Relaxed structures from a DFT study of interstitial F at the 90° Shockley partial in Si (Fd-3m)

They can include metastable forms and reference structures, such as a clean host or a free molecule. Learned potentials proposed many of the starting structures, and made any amorphous part.

The defect in the dipole's cell (FSi576, charge +1), relaxed in r2SCAN:
577
Lattice="18.8602 -18.9094 0.0129 21.0645 18.9094 -0.0214 0 0 15.3992" pbc="T T T"
Si 19.647 -16.15 0.02
Si 21.833 -15.348 0.02
Si 15.075 -12.992 0.017
Si 21.738 -12.992 0.014
Si 17.297 -12.2 0.018
Si 23.922 -12.165 0.011
Si 10.548 -9.868 0.019
Si 17.26 -9.836 0.013
Si 23.891 -9.825 0.007
Si 19.486 -9.053 0.01
Si 19.512 -6.693 0.009
Si 28.317 -5.961 0.017
Si 8.259 -5.886 0.011
Si 15.066 -5.898 0.004
Si 21.739 -5.905 0.004
Si 28.323 -3.625 0.021
Si 15.162 -3.531 0.003
Si 21.838 -3.546 0.003
Si 3.686 -2.759 0.021
Si 17.434 -2.757 0.002
Si 17.728 -0.407 0.01
Si 1.1 0.398 0.031
Si 20.252 2.746 0.003
Si 34.023 2.719 0.021
Si 7.341 2.791 0.002
Si 13.741 2.895 0.015
Si 29.313 3.442 0.029
Si 22.501 3.543 0.001
Si 15.949 3.607 0.005
Si 36.236 3.555 0.01
Si 29.355 5.837 0.015
Si 16.013 5.942 0.007
Si 22.613 5.901 0.001
Si 31.607 6.638 0.003
Si 18.224 6.708 0.001
Si 24.857 6.677 0.004
Si 24.891 9.044 0.002
Si 18.249 9.053 0.003
Si 13.845 9.831 0.023
Si 20.457 9.845 -0.002
Si 27.126 9.827 0.013
Si 13.827 12.168 0.049
Si 20.427 12.2 -0.004
Si 27.103 12.202 0.001
Si 16.031 12.921 -0.015
Si 22.635 12.992 -0.004
Si 22.544 15.35 -0.006
Si 18.126 16.124 -0.011
Si 30.536 -2.909 0.112
Si 3.361 -0.399 0.083
Si 7.632 0.428 0.072
Si 13.344 0.613 0.261
Si 30.627 -0.606 0.455
Si 11.133 0.617 1.255
F 32.149 -0.333 1.494
Si 11.717 -3.426 1.805
Si 33.845 -0.627 1.817
Si 10.576 2.868 1.759
Si 16.335 -16.141 1.947
Si 18.536 -15.342 1.947
Si 18.427 -12.986 1.94
Si 25.028 -12.955 1.922
Si 13.898 -12.26 1.941
Si 20.633 -12.198 1.937
Si 13.89 -9.865 1.931
Si 20.594 -9.842 1.933
Si 27.192 -9.81 1.904
Si 16.13 -9.064 1.94
Si 29.413 -9.081 1.923
Si 9.429 -9.044 1.944
Si 22.802 -9.045 1.933
Si 29.412 -6.756 1.929
Si 16.161 -6.688 1.94
Si 22.822 -6.696 1.93
Si 9.434 -6.639 1.931
Si 18.408 -5.909 1.936
Si 25.036 -5.917 1.922
Si 11.685 -5.826 1.869
Si 25.112 -3.566 1.923
Si 18.509 -3.545 1.937
Si 33.819 -2.949 1.949
Si 20.759 -2.754 1.926
Si 14.052 -2.702 1.907
Si 21.03 -0.402 1.908
Si 27.463 -0.429 1.884
Si 23.3 0.389 1.858
Si 37.745 0.41 1.922
Si 23.609 2.737 1.914
Si 4.08 2.762 1.935
Si 16.961 2.756 1.934
Si 32.728 3.365 1.939
Si 19.187 3.545 1.93
Si 25.902 3.489 1.91
Si 6.231 3.611 1.905
Si 12.71 3.731 1.92
Si 32.72 5.79 1.926
Si 19.294 5.9 1.927
Si 25.983 5.866 1.917
Si 12.733 6.038 1.928
Si 14.947 6.741 1.932
Si 21.518 6.695 1.926
Si 8.346 6.775 1.861
Si 28.264 9.028 1.936
Si 14.952 9.07 1.941
Si 21.555 9.055 1.926
Si 17.155 9.841 1.928
Si 23.78 9.844 1.925
Si 17.126 12.182 1.929
Si 23.758 12.209 1.924
Si 19.317 12.982 1.924
Si 25.981 13.007 1.927
Si 19.226 15.332 1.92
Si 21.409 16.141 1.919
Si 21.108 18.501 1.929
Si 31.604 -5.955 2.003
Si 4.837 -3.536 1.95
Si 27.325 -2.794 1.952
Si 7.06 -2.707 1.957
Si 14.523 -0.374 2.007
Si 4.488 0.415 2.003
Si 16.739 0.402 1.958
Si 30.354 2.656 2.014
Si 28.244 6.628 1.956
Si 31.58 -3.604 2.079
Si 6.798 -0.34 2.108
Si 29.615 0.391 2.313
Si 11.231 -0.342 3.461
Si 9.468 3.685 3.694
Si 26.088 -9.069 3.836
Si 12.774 -9.034 3.848
Si 26.088 -6.742 3.844
Si 12.789 -6.634 3.824
Si 28.303 -6.038 3.847
Si 21.832 -3.554 3.85
Si 24.055 -2.765 3.848
Si 10.657 -2.65 3.753
Si 24.241 -0.41 3.834
Si 36.689 -0.419 3.84
Si 26.442 0.377 3.802
Si 34.429 0.384 3.829
Si 34.01 2.728 3.845
Si 13.682 2.783 3.825
Si 22.514 3.539 3.841
Si 36.231 3.548 3.842
Si 22.624 5.903 3.845
Si 9.45 6.01 3.762
Si 24.871 6.682 3.84
Si 11.642 6.775 3.849
Si 24.908 9.058 3.844
Si 27.146 12.251 3.847
Si 22.625 12.982 3.848
Si 22.527 15.339 3.846
Si 19.654 -16.145 3.874
Si 21.839 -15.341 3.872
Si 15.075 -13 3.862
Si 21.737 -12.991 3.863
Si 17.297 -12.208 3.864
Si 23.928 -12.193 3.857
Si 10.546 -9.875 3.863
Si 23.889 -9.851 3.853
Si 17.263 -9.845 3.86
Si 19.487 -9.06 3.858
Si 19.514 -6.701 3.856
Si 15.05 -5.872 3.863
Si 21.736 -5.908 3.854
Si 8.322 -5.806 3.865
Si 28.319 -3.731 3.853
Si 34.852 -3.647 3.914
Si 15.121 -3.494 3.868
Si 8.311 -3.391 3.855
Si 3.661 -2.767 3.867
Si 17.413 -2.744 3.864
Si 3.346 -0.406 3.874
Si 17.712 -0.394 3.918
Si 1.117 0.406 3.856
Si 13.426 0.425 3.899
Si 19.981 0.396 3.868
Si 20.264 2.746 3.852
Si 26.967 2.698 3.874
Si 7.296 2.893 3.857
Si 15.897 3.555 3.854
Si 29.35 5.822 3.912
Si 15.99 5.908 3.855
Si 31.606 6.628 3.857
Si 18.206 6.685 3.851
Si 18.239 9.035 3.85
Si 11.637 9.095 3.855
Si 13.851 9.83 3.866
Si 20.446 9.834 3.851
Si 27.148 9.858 3.853
Si 13.838 12.159 3.896
Si 20.419 12.19 3.851
Si 16.035 12.929 3.874
Si 18.136 16.131 3.854
Si 30.449 -2.852 4.019
Si 29.311 3.423 3.977
Si 7.705 0.603 4.125
Si 29.871 -0.612 4.506
Si 9.908 0.608 5.124
Si 27.665 -0.617 5.515
Si 10.445 2.852 5.626
Si 11.707 -3.436 5.738
Si 8.356 6.749 5.712
Si 16.312 -16.15 5.797
Si 18.519 -15.352 5.798
Si 18.418 -12.994 5.793
Si 25.023 -12.944 5.795
Si 13.943 -12.205 5.787
Si 20.626 -12.206 5.79
Si 20.586 -9.851 5.785
Si 13.914 -9.83 5.772
Si 27.192 -9.828 5.756
Si 9.428 -9.051 5.789
Si 22.794 -9.061 5.778
Si 29.397 -9.064 5.789
Si 16.149 -9.048 5.782
Si 16.175 -6.682 5.778
Si 22.811 -6.716 5.778
Si 29.393 -6.742 5.794
Si 9.433 -6.649 5.785
Si 31.597 -5.997 5.833
Si 18.419 -5.907 5.78
Si 25.022 -5.947 5.771
Si 11.679 -5.834 5.763
Si 4.821 -3.553 5.783
Si 25.077 -3.613 5.773
Si 18.521 -3.548 5.778
Si 27.286 -2.9 5.761
Si 20.768 -2.754 5.777
Si 33.71 -2.809 5.791
Si 7.029 -2.71 5.772
Si 14.013 -2.696 5.817
Si 21.036 -0.403 5.792
Si 33.428 -0.449 5.751
Si 4.322 0.407 5.828
Si 16.58 0.408 5.843
Si 23.265 0.406 5.779
Si 37.764 0.407 5.759
Si 16.948 2.75 5.782
Si 4.082 2.772 5.785
Si 23.586 2.753 5.778
Si 19.183 3.538 5.774
Si 25.86 3.53 5.778
Si 32.862 3.512 5.797
Si 6.238 3.63 5.801
Si 12.657 3.585 5.752
Si 12.701 5.93 5.758
Si 19.292 5.896 5.775
Si 25.966 5.895 5.776
Si 32.786 5.884 5.779
Si 14.911 6.702 5.778
Si 21.519 6.686 5.771
Si 28.222 6.665 5.806
Si 14.933 9.044 5.79
Si 21.555 9.046 5.773
Si 28.256 9.049 5.785
Si 17.147 9.806 5.779
Si 23.78 9.831 5.771
Si 17.132 12.144 5.786
Si 23.753 12.196 5.77
Si 19.314 12.979 5.777
Si 25.973 12.992 5.771
Si 19.234 15.334 5.781
Si 21.418 16.142 5.776
Si 21.148 18.508 5.77
Si 31.576 -3.674 5.883
Si 6.53 -0.375 5.885
Si 14.259 -0.334 5.945
Si 30.637 2.683 5.877
Si 31.23 0.373 6.137
Si 9.815 -0.374 7.307
Si 26.747 0.335 7.525
Si 10.408 -2.682 7.596
Si 24.429 -0.412 7.632
Si 34.518 0.368 7.639
Si 9.464 3.676 7.586
Si 9.44 5.998 7.639
Si 19.648 -16.149 7.725
Si 21.834 -15.347 7.722
Si 15.073 -12.996 7.718
Si 21.74 -12.99 7.715
Si 17.294 -12.202 7.718
Si 23.924 -12.161 7.711
Si 10.548 -9.866 7.717
Si 17.26 -9.837 7.713
Si 23.897 -9.82 7.706
Si 12.783 -9.053 7.698
Si 19.486 -9.053 7.71
Si 26.104 -9.039 7.682
Si 12.811 -6.668 7.675
Si 19.513 -6.693 7.709
Si 26.122 -6.7 7.695
Si 8.26 -5.886 7.71
Si 15.065 -5.897 7.705
Si 21.741 -5.904 7.704
Si 28.335 -5.933 7.715
Si 28.378 -3.588 7.72
Si 34.814 -3.64 7.693
Si 8.187 -3.512 7.699
Si 15.161 -3.531 7.703
Si 21.842 -3.545 7.704
Si 3.687 -2.759 7.725
Si 17.433 -2.756 7.703
Si 24.076 -2.755 7.694
Si 17.724 -0.406 7.713
Si 36.731 -0.416 7.679
Si 19.959 0.398 7.696
Si 20.251 2.746 7.704
Si 27.016 2.694 7.659
Si 34.02 2.704 7.723
Si 7.341 2.79 7.701
Si 13.74 2.895 7.714
Si 29.326 3.433 7.732
Si 22.5 3.544 7.703
Si 36.229 3.549 7.711
Si 15.948 3.608 7.702
Si 29.359 5.83 7.715
Si 16.011 5.944 7.704
Si 22.612 5.902 7.702
Si 31.607 6.642 7.701
Si 11.644 6.74 7.679
Si 18.224 6.706 7.702
Si 24.856 6.678 7.704
Si 24.891 9.044 7.702
Si 11.641 9.062 7.685
Si 18.249 9.051 7.707
Si 13.846 9.826 7.718
Si 20.456 9.844 7.699
Si 27.126 9.828 7.712
Si 13.825 12.158 7.747
Si 20.427 12.199 7.702
Si 27.104 12.203 7.7
Si 16.021 12.935 7.692
Si 22.635 12.991 7.699
Si 22.545 15.349 7.701
Si 18.11 16.13 7.695
Si 30.592 -2.854 7.841
Si 3.365 -0.399 7.794
Si 1.106 0.399 7.754
Si 7.634 0.427 7.772
Si 13.344 0.613 7.96
Si 31.134 -0.61 8.334
Si 11.132 0.617 8.954
Si 33.327 -0.609 9.389
Si 11.717 -3.425 9.505
Si 10.576 2.868 9.458
Si 16.327 -16.149 9.648
Si 18.528 -15.345 9.648
Si 18.423 -12.989 9.64
Si 25.025 -12.96 9.622
Si 13.896 -12.256 9.64
Si 20.631 -12.198 9.637
Si 13.891 -9.863 9.63
Si 20.595 -9.843 9.632
Si 27.184 -9.821 9.603
Si 16.13 -9.063 9.639
Si 29.402 -9.099 9.62
Si 9.429 -9.043 9.643
Si 22.803 -9.044 9.632
Si 29.396 -6.781 9.624
Si 16.162 -6.687 9.64
Si 22.828 -6.694 9.628
Si 9.434 -6.639 9.63
Si 18.408 -5.908 9.635
Si 25.043 -5.912 9.619
Si 11.685 -5.825 9.569
Si 25.129 -3.56 9.619
Si 18.509 -3.545 9.637
Si 33.745 -2.899 9.631
Si 20.759 -2.753 9.625
Si 27.345 -2.787 9.644
Si 14.052 -2.701 9.607
Si 21.033 -0.401 9.61
Si 27.586 -0.429 9.563
Si 23.303 0.39 9.558
Si 37.705 0.399 9.633
Si 23.612 2.739 9.613
Si 4.08 2.759 9.636
Si 16.959 2.758 9.633
Si 32.73 3.383 9.634
Si 19.186 3.545 9.631
Si 25.905 3.49 9.607
Si 6.23 3.608 9.605
Si 12.71 3.73 9.619
Si 32.72 5.799 9.623
Si 19.294 5.899 9.627
Si 25.984 5.867 9.617
Si 12.732 6.037 9.627
Si 14.947 6.74 9.63
Si 21.517 6.696 9.626
Si 8.342 6.766 9.56
Si 28.265 9.03 9.634
Si 14.951 9.067 9.64
Si 21.556 9.054 9.626
Si 17.151 9.844 9.629
Si 23.78 9.843 9.625
Si 17.118 12.187 9.63
Si 23.76 12.207 9.625
Si 19.31 12.985 9.625
Si 25.982 13.006 9.627
Si 19.214 15.335 9.621
Si 21.4 16.14 9.621
Si 21.082 18.498 9.637
Si 31.588 -6.018 9.709
Si 4.84 -3.538 9.651
Si 7.062 -2.708 9.658
Si 14.521 -0.373 9.708
Si 4.497 0.415 9.707
Si 16.735 0.404 9.659
Si 30.377 2.651 9.717
Si 28.245 6.631 9.652
Si 31.573 -3.696 9.767
Si 6.805 -0.341 9.81
Si 29.782 0.348 9.969
Si 11.23 -0.342 11.161
Si 34.231 0.328 11.423
Si 9.468 3.683 11.394
Si 26.086 -9.073 11.534
Si 12.774 -9.033 11.547
Si 26.085 -6.746 11.543
Si 12.789 -6.633 11.524
Si 28.3 -6.047 11.543
Si 28.32 -3.741 11.547
Si 21.837 -3.552 11.546
Si 24.061 -2.761 11.538
Si 10.658 -2.649 11.454
Si 24.279 -0.407 11.517
Si 36.558 -0.424 11.505
Si 1.119 0.405 11.545
Si 26.497 0.372 11.462
Si 33.983 2.7 11.535
Si 13.681 2.784 11.526
Si 22.515 3.54 11.538
Si 36.21 3.528 11.54
Si 22.624 5.903 11.544
Si 9.449 6.007 11.462
Si 18.205 6.685 11.55
Si 24.871 6.683 11.539
Si 11.641 6.772 11.549
Si 18.237 9.034 11.548
Si 24.909 9.058 11.544
Si 20.417 12.19 11.547
Si 27.148 12.25 11.546
Si 22.624 12.981 11.546
Si 22.526 15.337 11.541
Si 18.108 16.141 11.545
Si 19.652 -16.147 11.571
Si 21.837 -15.342 11.571
Si 15.063 -13.014 11.56
Si 21.735 -12.992 11.562
Si 17.287 -12.216 11.562
Si 23.926 -12.195 11.556
Si 10.546 -9.872 11.563
Si 17.259 -9.851 11.559
Si 23.887 -9.853 11.553
Si 19.484 -9.062 11.556
Si 19.514 -6.703 11.554
Si 15.05 -5.871 11.562
Si 21.738 -5.907 11.551
Si 8.323 -5.807 11.565
Si 34.815 -3.615 11.583
Si 15.121 -3.494 11.568
Si 8.312 -3.392 11.555
Si 3.661 -2.769 11.565
Si 17.413 -2.743 11.563
Si 3.347 -0.408 11.569
Si 17.711 -0.393 11.617
Si 13.425 0.426 11.6
Si 19.98 0.396 11.566
Si 20.264 2.746 11.551
Si 26.974 2.7 11.569
Si 7.296 2.892 11.557
Si 15.896 3.556 11.555
Si 29.35 5.829 11.606
Si 15.989 5.909 11.556
Si 31.606 6.633 11.554
Si 11.635 9.091 11.553
Si 13.853 9.813 11.572
Si 20.445 9.835 11.55
Si 27.148 9.858 11.552
Si 13.838 12.135 11.599
Si 16.016 12.952 11.564
Si 30.455 -2.877 11.692
Si 29.308 3.434 11.658
Si 7.71 0.603 11.825
Si 29.884 -0.626 12.154
Si 9.91 0.609 12.826
Si 27.681 -0.624 13.202
Si 10.446 2.853 13.327
Si 11.707 -3.436 13.438
Si 27.281 -2.906 13.448
Si 37.732 0.399 13.395
Si 8.355 6.746 13.411
Si 21.129 18.507 13.441
Si 16.306 -16.155 13.489
Si 18.514 -15.355 13.495
Si 18.414 -12.997 13.49
Si 25.022 -12.946 13.494
Si 13.941 -12.207 13.485
Si 20.623 -12.208 13.488
Si 20.584 -9.853 13.484
Si 13.913 -9.831 13.471
Si 27.189 -9.831 13.455
Si 9.428 -9.051 13.49
Si 22.792 -9.062 13.477
Si 29.395 -9.07 13.489
Si 16.148 -9.049 13.481
Si 16.176 -6.682 13.477
Si 22.808 -6.717 13.477
Si 29.387 -6.749 13.493
Si 9.433 -6.649 13.486
Si 31.593 -6.011 13.531
Si 18.419 -5.907 13.478
Si 25.018 -5.948 13.468
Si 11.679 -5.834 13.463
Si 4.822 -3.554 13.481
Si 25.071 -3.613 13.467
Si 18.522 -3.548 13.475
Si 20.771 -2.754 13.473
Si 33.696 -2.814 13.496
Si 7.03 -2.711 13.471
Si 14.013 -2.696 13.516
Si 33.387 -0.459 13.474
Si 21.044 -0.404 13.483
Si 4.325 0.407 13.522
Si 16.58 0.408 13.542
Si 23.277 0.404 13.457
Si 4.082 2.771 13.483
Si 16.948 2.75 13.481
Si 23.587 2.752 13.474
Si 19.183 3.538 13.473
Si 25.86 3.53 13.47
Si 32.857 3.511 13.486
Si 6.238 3.629 13.5
Si 12.657 3.586 13.453
Si 12.701 5.931 13.46
Si 19.292 5.896 13.474
Si 25.966 5.895 13.475
Si 32.784 5.884 13.477
Si 14.912 6.699 13.482
Si 21.52 6.686 13.47
Si 28.222 6.667 13.502
Si 14.934 9.04 13.496
Si 21.555 9.046 13.472
Si 28.255 9.051 13.484
Si 17.145 9.81 13.473
Si 23.78 9.831 13.47
Si 17.128 12.15 13.466
Si 23.753 12.196 13.468
Si 19.312 12.981 13.47
Si 25.973 12.991 13.47
Si 19.228 15.337 13.463
Si 21.414 16.143 13.466
Si 31.566 -3.69 13.562
Si 6.532 -0.376 13.583
Si 14.259 -0.334 13.645
Si 30.618 2.708 13.565
Si 31.178 0.394 13.782
Si 9.815 -0.374 15.009
Si 26.73 0.337 15.207
Si 10.407 -2.682 15.296
Si 24.417 -0.414 15.322
Si 34.595 0.4 15.28
Si 9.464 3.677 15.286
Si 9.441 6 15.339
Si 12.783 -9.055 15.398
Si 26.098 -9.049 15.382
Si 12.811 -6.669 15.375
Si 26.105 -6.713 15.395
Si 34.835 -3.657 15.375
Si 8.186 -3.512 15.399
Si 24.071 -2.758 15.39
Si 36.79 -0.417 15.355
Si 19.965 0.397 15.389
Si 27.006 2.695 15.356
Si 11.645 6.742 15.38
Si 11.642 9.065 15.386
